Relaxed structures: amorphous SiO2/HfO2 with an oxide layer of 75% Sr and 25% Yb

Each slab has the added oxide between SiO2 below and HfO2 above. Learned potentials melted, quenched and relaxed it. DFT then relaxed only its middle, for up to 12 steps.

A slab (Hf24O105Si24Sr6Yb2), relaxed in r2SCAN:
161
Lattice="10.5 0 0 0 10.5 0 0 0 29" pbc="T T F"
O 4.413 2.258 5.288
O 3.94 5.146 5.338
O 2.058 3.404 5.477
O 4.41 7.723 5.592
O 2.868 0.084 5.749
O 1.858 6.798 5.747
O 5.436 10.142 5.679
Si 3.628 3.621 5.822
O 9.622 7.086 5.796
Si 4.308 0.776 6.037
O 0.536 1.276 5.986
O 7.02 7.79 5.954
Si 3.434 6.524 6.074
Si 5.616 8.594 6.243
O 0.703 9.109 6.167
O 10.113 3.799 6.318
Si 0.883 2.815 6.406
O 7.891 5.193 6.427
Si 0.564 7.515 6.424
Si 8.194 6.815 6.548
Si 1.424 10.497 6.485
O 8.135 2.381 7.139
Si 8.693 3.921 7.091
O 3.928 3.719 7.411
O 4.317 1.161 7.628
O 3.536 6.479 7.684
O 1.507 2.741 7.922
O 5.439 8.671 7.86
O 0.491 7.145 8.02
O 1.609 0.13 8.107
O 8.406 7.182 8.128
O 6.822 0.281 8.156
Si 7.302 1.797 8.423
Si 4.563 2.6 8.365
O 6.127 2.892 8.463
O 8.848 4.271 8.652
Si 1.221 1.483 8.909
Si 6.03 9.64 9.01
Si 9.74 7.282 9.067
Si 3.592 6.639 9.315
O 10.447 1.692 9.802
O 0.726 4.444 9.817
O 5.109 6.891 9.839
O 2.577 7.833 9.835
O 7.848 1.759 9.942
O 4.156 2.467 9.908
O 4.809 10.36 9.877
Si 9.643 4.612 9.982
O 3.142 5.266 10.074
O 10.384 8.409 10.071
O 6.871 8.822 10.128
O 9.43 6.181 10.195
O 2.231 1.046 10.264
Si 3.854 0.997 10.53
Si 1.812 4.919 10.944
Si 1.329 7.931 10.903
Si 6.094 7.55 10.957
O 9.083 3.811 11.268
Si 8.213 2.396 11.392
O 1.295 6.377 11.561
O 7.228 6.734 11.663
Yb 0.775 1.866 11.849
O 1.819 3.736 12.021
Sr 8.845 9.426 12.022
O 4.03 1.019 12.131
O 5.129 8.198 12.09
O 1.255 8.895 12.139
O 9.191 1.395 12.19
O 6.915 2.854 12.213
Sr 7.406 5.14 13.356
O 6.483 10.134 13.406
O 1.723 0.775 13.515
Si 5.375 8.924 13.534
Si 3.317 0.529 13.567
Yb 6.017 1.802 13.81
O 3.87 9.53 13.808
O 9.886 9.787 14.093
Sr 0.881 7.652 14.238
O 3.996 1.537 14.605
O 9.059 6.748 14.601
O 5.846 7.962 14.739
O 5.761 3.746 14.899
Hf 0.572 0.175 15.327
O 7.4 1.674 15.375
O 0.352 2.17 15.67
O 8.39 4.409 15.714
Sr 7.74 9.732 15.68
O 2.04 9.373 15.776
Si 9.091 5.907 15.959
Sr 3.452 3.137 16.3
O 0.122 5.396 16.339
Hf 6.776 3.154 16.493
O 9.953 9.568 16.576
Sr 5.192 6.904 16.765
Hf 10.159 3.502 16.881
O 5.317 1.829 17.124
O 8.328 6.516 17.255
O 2.66 7.073 17.437
O 5.302 4.596 17.498
Hf 2.564 9.127 17.714
O 1.475 0.463 17.869
O 8.23 0.426 18.018
O 8.51 3.111 17.982
O 4.544 9.707 18.027
O 1.01 3.266 18.271
Hf 9.926 9.817 18.487
O 6.283 7.574 18.837
O 0.934 8.491 18.779
Hf 4.909 1.203 18.938
O 3.567 2.778 19.003
Hf 1.725 6.706 19.29
Hf 8.277 6.689 19.276
O 8.784 8.516 19.298
Hf 8.095 1.733 19.382
Hf 1.679 1.762 19.373
O 6.285 2.699 19.429
Hf 5.008 4.35 19.411
O 10.232 5.949 19.739
O 3.24 8.125 19.67
O 10.166 0.908 19.836
Hf 5.08 8.705 19.765
O 6.406 0.125 19.926
O 3.204 0.423 19.923
O 3.265 5.42 19.886
O 6.71 5.369 19.958
O 1.426 1.71 21.521
O 4.928 1.708 21.519
O 8.428 1.708 21.519
O 1.427 6.961 21.529
O 4.926 6.959 21.524
O 8.431 6.958 21.527
O 1.429 4.435 21.721
O 4.928 4.434 21.72
O 8.431 4.433 21.719
O 1.429 9.683 21.718
O 4.929 9.682 21.716
O 8.433 9.681 21.719
Hf 3.179 0.298 22.004
Hf 6.682 0.296 22.003
Hf 10.18 0.298 22.006
Hf 3.179 5.549 22.012
Hf 6.68 5.547 22.01
Hf 10.179 5.549 22.013
Hf 1.428 2.961 23.107
Hf 4.928 2.959 23.105
Hf 8.429 2.959 23.105
Hf 1.429 8.214 23.111
Hf 4.93 8.212 23.108
Hf 8.431 8.211 23.11
O 3.181 1.667 23.475
O 6.679 1.667 23.473
O 10.176 1.665 23.478
O 3.178 4.107 23.535
O 6.679 4.107 23.533
O 10.179 4.106 23.535
O 3.184 6.918 23.484
O 6.677 6.919 23.478
O 10.177 6.916 23.487
O 3.179 9.36 23.531
O 6.681 9.359 23.53
O 10.181 9.358 23.534

A slab (Hf24O105Si24Sr6Yb2), relaxed in r2SCAN:
161
Lattice="10.5 0 0 0 10.5 0 0 0 29" pbc="T T F"
O 0.461 9.756 5.12
O 0.655 1.933 5.225
O 9.621 7.134 5.315
O 3.019 0.403 5.552
O 9.746 4.379 5.619
Si 1.363 0.512 5.729
Si 9.87 8.713 5.813
O 8.379 9.39 5.803
Si 10.28 2.947 6.21
O 5.738 10.232 6.232
Si 9.252 5.818 6.263
Si 4.124 10.233 6.61
O 8.962 2.128 6.748
O 7.651 5.815 6.668
O 4.944 6.432 6.746
O 3.642 8.702 6.67
Si 7.14 9.61 6.86
O 2.16 6.698 7.209
O 1.25 0.537 7.345
O 0.056 8.493 7.266
Si 3.674 7.267 7.381
O 0.745 3.134 7.525
Si 6.43 6.566 7.461
O 6.796 8.162 7.524
O 10.139 5.967 7.619
Si 0.728 7.141 7.861
O 7.773 0.113 7.974
O 4.055 0.388 8.103
Si 8.644 1.46 8.2
Si 0.999 1.764 8.382
O 10.068 1.276 9.049
O 6.143 5.999 8.982
O 3.961 7.389 8.976
O 7.792 2.379 9.228
O 2.212 1.886 9.401
Si 3.442 0.764 9.547
O 0.863 7.351 9.454
Si 5.201 6.949 9.954
O 4.693 1.528 10.234
O 2.816 10.098 10.404
O 5.906 8.125 10.749
Si 7.868 2.699 10.815
Si 0.966 6.779 10.979
O 9.004 3.785 11.107
O 2.015 5.532 11.051
O 4.531 6.066 11.144
O 6.401 3.164 11.327
O 10.035 6.132 11.418
Si 4.919 2.522 11.464
O 3.741 3.607 11.493
Sr 0.727 10.307 11.628
O 8.264 1.366 11.71
Si 3.379 5.135 11.789
O 1.367 7.968 11.968
Sr 3.779 8.781 12.168
Si 9.672 4.733 12.268
Sr 7.28 7.249 12.604
O 4.766 1.646 12.813
O 0.368 4.147 13.148
Si 8.242 1.212 13.345
O 8.568 5.323 13.281
O 6.046 5.264 13.441
O 3.392 5.446 13.41
O 2.325 10.373 13.397
O 9.364 0.019 13.567
O 6.834 0.575 13.884
O 4.956 7.564 13.967
O 8.503 2.567 14.145
Si 5.458 1.358 14.247
Si 4.797 5.968 14.162
Sr 0.388 6.147 14.669
O 7.934 8.512 14.664
Si 2.805 0.491 14.768
Yb 7.371 4.319 14.822
Si 9.117 9.54 14.926
O 4.47 0.248 14.977
O 2.502 2.039 15.054
O 5.618 2.697 15.114
O 0.033 8.7 15.077
Sr 0.174 2.837 15.479
O 4.916 5.463 15.718
Yb 3.712 3.535 16.023
O 8.811 5.381 15.953
Sr 5.862 8.364 16.045
O 2.062 10.19 16.021
O 9.028 0.107 16.127
O 1.87 4.661 16.168
O 1.957 7.398 16.199
Si 1.198 8.787 16.231
O 10.046 3.795 17.617
O 0.614 9.181 17.689
O 7.017 4.375 17.825
Hf 2.108 5.798 17.799
O 6.965 9.685 17.849
O 3.674 1.81 17.868
O 3.836 4.458 17.92
O 7.041 6.969 17.874
O 0.216 1.321 18.002
O 7.085 1.658 18.015
Hf 8.874 5.421 17.95
O 0.152 6.524 18.023
O 3.871 6.973 17.982
O 3.797 9.735 17.978
Hf 8.747 0.434 18.109
Hf 2.007 0.34 18.332
Hf 5.471 5.638 18.359
Hf 5.407 0.416 18.461
O 1.773 4.179 19.236
O 9.027 9.383 19.332
Hf 0.068 2.98 19.351
Hf 0.185 8.037 19.434
Hf 7.221 8.265 19.437
Hf 3.577 3.125 19.483
Hf 7.168 3.102 19.479
Hf 3.692 8.312 19.505
O 8.86 4.207 19.71
O 1.931 9.46 19.749
O 5.407 4.204 19.802
O 1.984 6.936 19.824
O 5.468 9.45 19.836
O 8.88 1.649 19.855
O 1.985 1.69 19.895
O 8.883 6.944 19.87
O 5.342 1.701 19.957
O 5.479 6.923 19.95
O 0.169 2.817 21.569
O 3.666 2.819 21.566
O 7.167 2.82 21.566
O 0.171 8.07 21.562
O 3.669 8.069 21.564
O 7.171 8.07 21.563
O 0.168 0.291 21.762
O 3.668 0.292 21.759
O 7.17 0.294 21.761
O 0.165 5.542 21.763
O 3.669 5.542 21.762
O 7.166 5.542 21.761
Hf 5.419 1.407 22.048
Hf 1.917 6.656 22.046
Hf 5.418 6.657 22.047
Hf 8.916 6.656 22.049
Hf 1.918 1.406 22.05
Hf 8.92 1.407 22.052
Hf 0.168 9.317 23.15
Hf 3.668 9.32 23.148
Hf 7.169 9.32 23.148
Hf 0.167 4.07 23.152
Hf 3.667 4.069 23.151
Hf 7.165 4.07 23.151
O 1.918 2.774 23.523
O 5.417 2.773 23.521
O 8.919 2.775 23.523
O 1.917 8.024 23.517
O 5.42 8.026 23.519
O 8.918 8.025 23.52
O 1.917 5.215 23.574
O 5.417 5.216 23.575
O 8.914 5.215 23.577
O 1.919 10.465 23.576
O 5.417 10.466 23.573
O 8.917 10.466 23.578

A slab (Hf24O105Si24Sr6Yb2), relaxed in r2SCAN:
161
Lattice="10.5 0 0 0 10.5 0 0 0 29" pbc="T T F"
O 3.448 8.718 5.097
O 6.03 9.548 5.227
O 0.634 7.739 5.252
O 8.596 8.468 5.585
O 4.009 0.845 5.693
Si 2.166 7.961 5.823
Si 4.506 9.771 5.808
O 7.993 0.663 5.858
O 9.42 3.087 5.977
O 2.666 6.396 6.049
Si 7.485 9.611 6
O 9.349 5.873 6.068
Si 9.773 7.464 6.141
O 10.472 0.589 6.243
O 3.148 3.468 6.16
Si 9.185 1.55 6.536
Si 3.411 1.947 6.756
Si 9.834 4.478 6.782
Si 2.521 4.906 6.757
O 0.948 4.583 6.931
O 1.863 9.152 6.937
Si 1.078 0.036 7.298
O 2.069 1.305 7.414
O 4.611 9.432 7.406
O 7.209 9.273 7.562
O 10.144 7.732 7.718
O 8.902 1.745 8.136
O 4.399 2.02 8.053
O 3.348 5.159 8.114
O 9.188 4.302 8.271
Si 5.838 8.989 8.36
O 6.643 3.214 8.477
O 0.243 10.16 8.638
O 5.655 7.423 8.749
Si 8.24 3.101 8.792
Si 10.28 8.61 9.139
Si 5.271 2.703 9.202
Si 3.408 5.053 9.713
O 0.986 7.666 9.833
O 5.726 9.764 9.766
O 4.288 3.715 10.012
O 7.097 5.551 10.1
Si 5.904 6.655 10.187
O 9.147 8.901 10.194
O 1.911 5.164 10.273
O 5.76 1.739 10.406
O 8.424 3.316 10.384
O 9.796 5.679 10.46
O 4.345 6.162 10.456
Si 0.777 6.3 10.727
Si 8.431 4.919 10.86
Si 5.521 0.258 10.995
Sr 9.214 0.531 11.624
O 6.199 7.456 11.556
O 4.07 0.085 11.708
O 6.685 0.075 12.152
O 1.065 6.614 12.258
O 8.264 4.976 12.446
Sr 3.098 7.795 12.63
O 9.417 2.63 12.845
O 2.897 2.033 13.241
Si 6.206 7.333 13.202
Si 3.541 0.583 13.255
O 5.426 8.753 13.533
O 10.376 0.286 13.631
Si 8.602 3.767 13.601
O 5.043 6.211 13.619
Sr 4.951 3.447 13.674
Si 6.169 10.192 13.7
O 2.865 9.799 13.897
O 5.029 0.814 14.024
Sr 9.937 6.784 14.031
O 7.562 7.193 13.965
O 7.172 3.484 14.267
Sr 0.805 2.514 14.416
O 9.575 4.471 14.724
O 7.321 10.1 14.752
O 2.987 7.007 15.048
O 0.494 8.636 15.058
Si 0.148 10.212 15.081
Si 4.403 6.252 15.267
O 4.557 4.687 15.683
O 1.384 0.44 15.862
Sr 7.385 5.391 15.957
Yb 2.423 8.968 15.979
O 5.422 7.21 16.076
O 9.428 0.074 16.184
O 8.869 7.46 16.39
Hf 7.952 9.152 16.405
O 3.751 9.375 17.715
O 1.143 8.659 17.786
O 6.49 9.357 17.823
O 3.579 2.174 17.959
O 6.042 2.188 18.008
O 0.794 2.326 18.021
O 8.805 2.337 17.965
O 8.815 5.492 18.003
O 3.589 5.668 18.014
O 6.152 5.492 18.067
O 0.794 5.623 18.059
Hf 9.959 0.683 18.213
Hf 10.032 7.302 18.215
Yb 4.889 7.409 18.201
O 9.071 9.254 18.197
Hf 4.699 3.967 18.301
Hf 4.763 0.543 18.395
Hf 10.023 3.947 18.519
Hf 2.181 2.186 19.5
Hf 7.379 2.241 19.522
Hf 2.216 5.747 19.512
Hf 2.165 9.123 19.484
Hf 7.436 5.654 19.577
Hf 7.544 9.186 19.624
O 8.537 0.55 19.71
O 8.59 7.374 19.672
O 3.294 7.518 19.705
O 0.761 0.377 19.802
O 3.295 0.416 19.76
O 3.278 3.924 19.751
O 8.553 3.915 19.929
O 6.013 0.391 19.977
O 0.797 3.925 20.046
O 5.97 3.895 19.991
O 0.753 7.45 19.99
O 6.129 7.501 19.961
O 1.914 2.192 21.642
O 7.164 2.182 21.643
O 1.916 5.681 21.636
O 7.165 5.684 21.64
O 1.916 9.184 21.641
O 7.167 9.178 21.642
O 4.639 2.182 21.835
O 9.887 2.187 21.833
O 4.641 5.682 21.832
O 9.89 5.684 21.829
O 4.64 9.181 21.833
O 9.892 9.187 21.835
Hf 0.504 0.437 22.125
Hf 5.755 0.431 22.126
Hf 0.507 3.936 22.123
Hf 5.755 3.933 22.125
Hf 0.507 7.433 22.12
Hf 5.759 7.431 22.126
Hf 3.17 2.183 23.224
Hf 8.421 2.184 23.226
Hf 3.171 5.681 23.221
Hf 8.424 5.682 23.223
Hf 3.172 9.18 23.223
Hf 8.422 9.182 23.224
O 1.878 0.439 23.595
O 4.318 0.43 23.648
O 7.127 0.432 23.596
O 1.879 3.939 23.598
O 4.321 3.932 23.649
O 7.13 3.936 23.596
O 9.571 3.934 23.648
O 1.88 7.433 23.592
O 4.32 7.431 23.649
O 7.131 7.433 23.599
O 9.572 7.432 23.645
O 9.568 0.435 23.651

A slab (Hf24O105Si24Sr6Yb2), relaxed in r2SCAN:
161
Lattice="10.5 0 0 0 10.5 0 0 0 29" pbc="T T F"
O 0.962 0.732 5.223
O 6.463 9.793 5.17
O 8.982 10.395 5.231
O 8.366 7.775 5.408
O 3.79 0.089 5.452
O 9.45 2.54 5.472
O 7.145 3.904 5.551
Si 7.912 9.303 5.749
Si 9.97 1.032 5.831
O 9.337 5.275 5.781
O 4.889 5.607 5.854
O 4.597 8.189 5.898
Si 5.062 9.721 6.008
Si 2.286 0.317 6.088
O 4.737 3.018 6.094
Si 8.681 3.822 6.119
Si 5.747 4.28 6.286
Si 9.066 6.73 6.463
Si 4.341 6.861 6.759
O 0.046 7.358 6.793
O 1.889 9.407 6.799
O 2.49 1.681 6.961
O 2.732 6.909 7.104
Si 3.699 2.698 7.284
O 9.979 0.842 7.447
Si 1.471 7.931 7.357
O 7.829 9.237 7.383
O 5.452 10.163 7.547
O 8.748 3.639 7.739
O 8.011 6.479 7.722
O 3.157 4.156 7.824
O 6.177 4.528 7.837
O 5.326 6.929 8.069
Si 6.609 5.971 8.443
Si 6.807 9.943 8.437
O 4.516 2.015 8.503
O 0.675 4.201 8.463
O 7.673 0.752 8.884
Si 9.309 0.797 8.921
O 1.181 8.2 8.947
Si 9.768 3.655 8.987
Si 2.173 4.375 9.115
O 9.763 2.172 9.658
O 9.851 9.987 9.702
O 6.41 9.112 9.8
Si 4.043 2.35 10.018
O 2.558 3.041 10.015
O 2.366 5.687 9.951
O 7.065 6.058 9.989
O 9.296 4.697 10.125
Si 0.094 8.596 10.068
O 9.488 7.402 10.243
Si 8.617 6.077 10.542
O 5.133 3.462 10.637
O 4.003 1.067 10.92
Si 5.864 9.049 11.354
O 0.891 8.872 11.485
O 4.279 8.868 11.61
Sr 3.329 6.513 11.819
O 6.511 10.373 12.076
Si 5.345 3.642 12.211
O 8.437 5.934 12.165
O 6.504 7.735 12.168
Yb 2.939 0.062 12.352
O 5.94 5.138 12.603
O 6.243 2.487 12.925
O 3.887 3.783 12.924
Si 7.029 6.38 12.879
Si 0.71 8.461 13.12
O 1.956 1.832 13.25
Si 6.064 0.851 13.288
O 1.543 7.085 13.348
O 9.707 8.292 13.629
O 4.482 0.663 13.66
Si 2.68 3.119 13.857
O 1.601 9.609 13.877
O 1.73 4.378 14.243
Sr 10.174 5.761 14.191
O 7.273 6.433 14.457
O 6.792 0.524 14.677
Sr 0.432 0.837 15.24
O 3.394 2.838 15.325
Sr 7.909 8.873 15.293
Sr 5.738 4.558 15.364
Yb 4.738 1.039 15.834
Sr 2.374 7.95 15.887
O 3.834 5.858 16.213
O 0.617 2.958 16.312
Hf 2.08 4.406 16.349
O 4.416 9.529 16.325
O 0.79 5.994 16.358
O 9.918 9.469 16.435
O 5.876 2.598 16.65
O 1.203 0.815 17.875
O 5.949 7.64 17.939
O 4.011 1.079 18.04
O 9.123 1.119 17.996
O 3.604 4.135 18.002
O 9.123 4.324 17.962
Hf 4.66 6.175 18.128
Hf 10.483 2.623 18.239
O 1.164 4.403 18.229
O 3.316 7.813 18.16
Hf 4.952 9.342 18.224
Hf 10.341 9.848 18.34
O 0.521 7.903 18.376
Hf 5.171 2.804 18.468
O 6.171 4.798 18.453
Hf 10.44 5.988 18.456
O 6.512 10.495 18.554
Hf 2.583 0.888 19.551
Hf 7.906 0.903 19.595
Hf 7.902 4.332 19.566
O 6.703 2.593 19.684
O 1.379 2.532 19.765
Hf 2.499 4.304 19.753
Hf 2.163 7.95 19.767
O 1.327 6.078 19.941
O 1.354 9.774 19.85
O 9.191 2.714 20.038
O 3.907 5.985 20.012
O 9.078 5.964 19.961
O 3.887 9.625 20.003
O 9.128 9.828 19.971
O 3.88 2.66 20.131
O 2.723 0.884 21.729
O 7.976 0.89 21.714
O 2.724 4.373 21.735
O 7.976 4.386 21.715
O 2.726 7.872 21.728
O 7.978 7.883 21.712
O 0.001 0.886 21.924
O 5.247 0.886 21.912
O 0.002 4.384 21.927
O 5.249 4.384 21.918
O 0.004 7.886 21.919
O 5.25 7.882 21.908
Hf 4.129 2.634 22.214
Hf 9.385 2.636 22.206
Hf 4.131 6.132 22.213
Hf 9.387 6.136 22.202
Hf 4.133 9.632 22.206
Hf 9.388 9.636 22.203
Hf 1.469 0.882 23.315
Hf 6.717 0.886 23.297
Hf 1.467 4.381 23.319
Hf 6.721 4.386 23.299
Hf 1.468 7.881 23.313
Hf 6.72 7.885 23.294
O 0.317 2.633 23.743
O 2.76 2.626 23.692
O 5.568 2.635 23.734
O 8.007 2.639 23.672
O 0.316 6.136 23.739
O 2.759 6.13 23.688
O 5.569 6.139 23.734
O 8.008 6.139 23.666
O 0.318 9.633 23.741
O 2.76 9.627 23.676
O 5.569 9.636 23.727
O 8.008 9.636 23.664

A slab (Hf24O105Si24Sr6Yb2), relaxed in r2SCAN:
161
Lattice="10.5 0 0 0 10.5 0 0 0 29" pbc="T T F"
O 3.967 4.629 5.042
O 3.258 1.998 5.277
O 1.226 3.705 5.333
O 4.621 7.228 5.375
Si 2.859 3.557 5.637
O 6.643 5.344 5.705
Si 5.016 5.669 5.789
O 6.356 9.007 6.04
O 9.648 1.973 6.106
O 9.304 4.615 6.085
O 8.404 7.239 6.143
O 3.869 9.921 6.094
Si 10.417 3.417 6.316
Si 4.815 8.59 6.309
O 8.76 9.915 6.266
Si 3.644 0.997 6.524
Si 8.084 5.656 6.47
Si 7.81 8.662 6.671
Si 8.967 0.831 7.054
O 5.014 1.647 7.113
O 2.965 3.715 7.248
O 4.716 5.544 7.367
O 7.546 1.38 7.613
O 2.458 1.23 7.666
O 0.539 3.223 7.835
O 4.599 8.04 7.838
O 2.336 6.853 8.022
O 8.011 5.58 8.098
Si 2.073 2.758 8.201
O 9.85 0.458 8.349
Si 6.07 1.26 8.26
Si 3.93 6.607 8.265
O 7.625 8.585 8.305
O 5.637 10.237 8.628
O 10.43 6.488 8.822
O 0.984 8.976 8.914
Si 1.216 7.394 9.062
Si 8.938 6.095 9.43
Si 6.664 9.284 9.402
Si 0.38 10.386 9.496
O 5.892 2.143 9.575
O 2.52 3.243 9.686
O 4.223 6.391 9.826
O 1.528 0.801 10.05
O 7.851 10.116 10.115
O 8.622 7.478 10.372
O 8.812 4.866 10.48
O 1.77 7.065 10.553
O 5.874 8.753 10.757
Si 8.774 9.017 10.934
O 10.185 9.729 10.865
Si 3.198 6.489 11.098
Sr 3.314 10.077 11.073
Si 5.857 2.181 11.196
Si 2.901 3.418 11.247
O 4.311 2.622 11.557
O 3.112 4.976 11.634
O 7.071 3.104 11.656
O 5.941 0.655 11.812
Si 8.32 4.182 11.929
O 1.745 2.928 12.249
O 3.643 7.555 12.185
Si 6.333 9.592 12.183
O 9.591 3.228 12.422
O 7.965 9.184 12.366
O 7.804 5.263 12.947
Si 0.446 2.867 13.219
O 2.741 10.157 13.346
O 5.645 9.081 13.488
Sr 5.959 6.619 13.587
O 0.446 9.022 13.607
O 0.557 1.292 13.78
Si 1.29 10.328 13.992
Yb 2.622 7.94 14.086
O 3.687 6.135 14.534
O 0.609 3.807 14.551
Sr 8.847 9.603 14.66
O 7.666 7.631 15.284
O 1.252 6.939 15.57
O 1.465 10.12 15.666
O 9.197 1.592 15.755
Hf 0.574 5.24 16.011
O 3.575 8.331 16.02
O 6.442 1.419 16.222
Sr 1.076 1.865 16.293
O 5.684 5.811 16.361
Hf 3.686 6.218 16.456
O 2.364 4.543 16.647
O 9.073 5.039 16.592
Si 7.966 1.35 16.719
Hf 7.553 6.38 16.685
Sr 5.526 9.752 16.929
O 8.206 10.265 17.242
Hf 2.061 9.033 17.397
Sr 5.633 3.482 17.544
O 7.969 2.385 18.072
O 3.512 2.48 18.108
O 2.903 7.283 18.104
O 0.508 5.312 18.184
O 7.804 7.756 18.152
O 0.313 8.044 18.207
O 0.373 2.874 18.337
O 3.358 10.134 18.277
O 0.551 0.068 18.429
Hf 9.227 4.186 18.617
O 4.09 5.125 18.584
O 7.312 5.137 18.593
Hf 2.323 3.974 18.712
Hf 9.311 9.312 18.653
O 5.982 0.258 19.2
Yb 4.023 1.168 19.684
Hf 0.233 1.501 19.825
Hf 0.546 6.69 19.793
Hf 7.308 1.47 19.89
Hf 3.706 6.665 19.851
Hf 7.535 6.683 19.875
O 9.014 0.262 19.991
O 9.313 5.536 20.067
O 2.104 5.357 20.204
O 5.63 7.404 20.184
O 2.062 2.442 20.281
O 5.718 2.651 20.29
O 9.15 2.817 20.298
O 9.156 8.023 20.312
O 2.121 7.942 20.399
O 0.39 1.469 21.963
O 3.895 1.469 21.968
O 7.392 1.471 21.966
O 0.393 6.719 21.963
O 3.894 6.72 21.966
O 7.388 6.72 21.968
O 0.394 3.994 22.158
O 3.896 3.997 22.159
O 7.389 3.997 22.16
O 0.393 9.246 22.158
O 3.895 9.246 22.159
O 7.391 9.248 22.157
Hf 2.145 2.881 22.446
Hf 9.142 2.881 22.448
Hf 2.143 8.132 22.445
Hf 5.643 8.129 22.448
Hf 9.142 8.132 22.447
Hf 5.642 2.879 22.45
Hf 0.394 0.219 23.547
Hf 7.393 0.217 23.55
Hf 0.394 5.466 23.547
Hf 3.895 5.466 23.549
Hf 3.895 0.215 23.55
Hf 7.392 5.465 23.552
O 2.139 1.512 23.92
O 5.647 1.51 23.926
O 9.145 1.511 23.922
O 2.14 6.76 23.916
O 5.643 6.759 23.924
O 9.145 6.758 23.917
O 2.146 4.318 23.973
O 5.641 4.316 23.981
O 9.142 4.316 23.974
O 2.145 9.57 23.971
O 5.644 9.567 23.977
O 9.142 9.568 23.973

A slab (Hf24O105Si24Sr6Yb2), relaxed in r2SCAN:
161
Lattice="10.5 0 0 0 10.5 0 0 0 30" pbc="T T F"
O 2.502 4.258 5.5
O 5.231 5.897 5.722
O 10.445 3.09 5.918
Si 3.899 4.96 6.149
O 7.493 2.953 6.343
O 7.966 6.501 6.378
Si 1.437 3.488 6.513
O 4.702 3.563 6.477
Si 9.06 3.06 6.858
Si 6.396 6.218 6.866
O 0.376 6.528 6.891
O 3.147 6.063 7.122
O 2.119 2.193 7.177
Si 6.14 3.351 7.226
Si 9.309 6.097 7.261
O 9.16 4.525 7.503
O 5.918 7.503 7.721
O 6.425 4.864 7.803
Si 1.668 5.991 7.812
O 9.197 1.808 7.892
O 1.319 4.409 7.872
O 10.229 9.21 7.996
O 5.834 2.175 8.295
O 3.481 0.656 8.541
O 5.696 10.062 8.46
Si 2.323 1.757 8.729
O 9.209 6.753 8.709
Si 6.169 8.598 8.881
Si 5.029 0.92 8.96
Si 9.334 8.44 8.968
O 7.749 8.847 9.072
O 0.892 1.212 9.251
O 1.892 6.64 9.292
Si 9.854 1.72 9.374
O 2.912 2.699 9.95
O 9.864 3.223 10
O 5.277 4.49 9.962
Sr 7.451 5.397 10.202
O 5.489 7.993 10.265
O 9.063 0.725 10.365
O 5.041 1.215 10.585
O 9.707 8.579 10.609
Si 1.735 6.261 10.868
O 0.349 5.449 11.104
Si 3.83 2.15 11.181
Si 4.512 4.806 11.279
O 2.992 5.343 11.298
Si 9.639 10.025 11.297
Si 10.041 4.06 11.392
O 0.599 10.489 11.825
O 1.825 7.546 11.883
Si 5.505 7.578 11.855
O 8.598 4.264 11.998
O 5.446 5.954 12.036
O 4.428 3.345 12.116
O 2.961 1.196 12.16
O 0.574 3.177 12.328
O 6.968 7.998 12.393
O 8.647 10.063 12.589
O 4.266 8.176 12.695
Si 1.756 0.375 12.823
Si 2.704 8.014 13.184
Si 7.771 8.967 13.44
Sr 6.784 1.778 13.632
O 2.316 9.582 13.591
Si 1.039 2.982 13.815
O 1.209 1.349 14.061
O 6.682 9.878 14.241
O 2.351 3.776 14.429
O 2.433 7.228 14.541
O 8.627 8.207 14.557
O 0.091 3.521 15.061
O 5.244 1.806 15.52
O 7.98 2.124 15.793
Si 1.519 3.982 15.857
Sr 3.314 0.535 16.042
O 6.444 6.841 16.049
Sr 0.098 7.728 15.954
Yb 6.976 8.918 16.138
Sr 10.123 1.261 16.495
Sr 3.805 7.058 16.52
O 1.581 5.297 16.761
O 4.992 9.328 16.847
Hf 6.453 2.365 16.878
O 1.805 2.775 16.898
O 5.784 4.373 16.875
O 1.563 9.473 16.909
O 8.76 9.689 16.983
Si 6.806 5.657 17.06
O 8.355 5.212 17.317
O 6.411 0.851 18.301
O 6.257 6.173 18.534
O 3.342 0.318 18.628
O 10.32 2.914 18.641
Hf 1.759 4.004 18.691
O 10.367 8.165 18.73
O 0.008 0.279 18.762
O 3.521 2.965 18.821
O 3.457 8.255 18.764
O 6.952 8.666 18.803
Hf 5.095 9.696 18.842
O 7.061 3.279 18.882
Hf 1.703 9.537 18.866
Hf 8.829 9.556 18.939
Hf 8.897 4.314 19.088
O 3.094 5.521 19.121
Yb 5.065 4.424 19.218
O 0.286 5.323 19.41
O 8.53 0.613 20.244
O 8.456 5.898 20.243
Hf 3.414 1.611 20.3
Hf 10.438 1.65 20.295
Hf 6.831 1.755 20.258
Hf 10.271 6.996 20.34
Hf 6.809 7.136 20.267
Hf 3.548 7.042 20.354
O 1.688 0.483 20.535
O 5.172 0.54 20.466
O 1.625 3.071 20.628
O 5.203 5.906 20.738
O 1.641 8.012 20.684
O 5.138 8.416 20.696
O 5.192 3.029 20.824
O 8.768 3.094 20.788
O 8.68 8.342 20.756
O 3.408 1.904 22.411
O 6.91 1.906 22.41
O 10.411 1.904 22.411
O 3.409 7.154 22.414
O 6.913 7.155 22.413
O 10.412 7.154 22.413
O 3.415 4.431 22.607
O 6.916 4.433 22.605
O 10.416 4.431 22.608
O 3.414 9.68 22.607
O 6.915 9.681 22.604
O 10.415 9.68 22.607
Hf 1.665 3.316 22.897
Hf 5.165 3.317 22.895
Hf 8.665 3.318 22.895
Hf 1.664 8.566 22.899
Hf 5.164 8.568 22.896
Hf 8.664 8.567 22.897
Hf 3.415 0.653 23.995
Hf 6.915 0.654 23.994
Hf 10.415 0.653 23.995
Hf 3.417 5.901 23.997
Hf 6.916 5.902 23.997
Hf 10.417 5.902 23.997
O 1.661 1.946 24.37
O 5.162 1.947 24.366
O 8.662 1.947 24.366
O 1.667 4.754 24.422
O 5.167 4.755 24.421
O 8.666 4.756 24.421
O 1.662 7.196 24.372
O 5.162 7.197 24.369
O 8.665 7.197 24.37
O 1.665 10.005 24.421
O 5.166 10.006 24.42
O 8.665 10.005 24.421
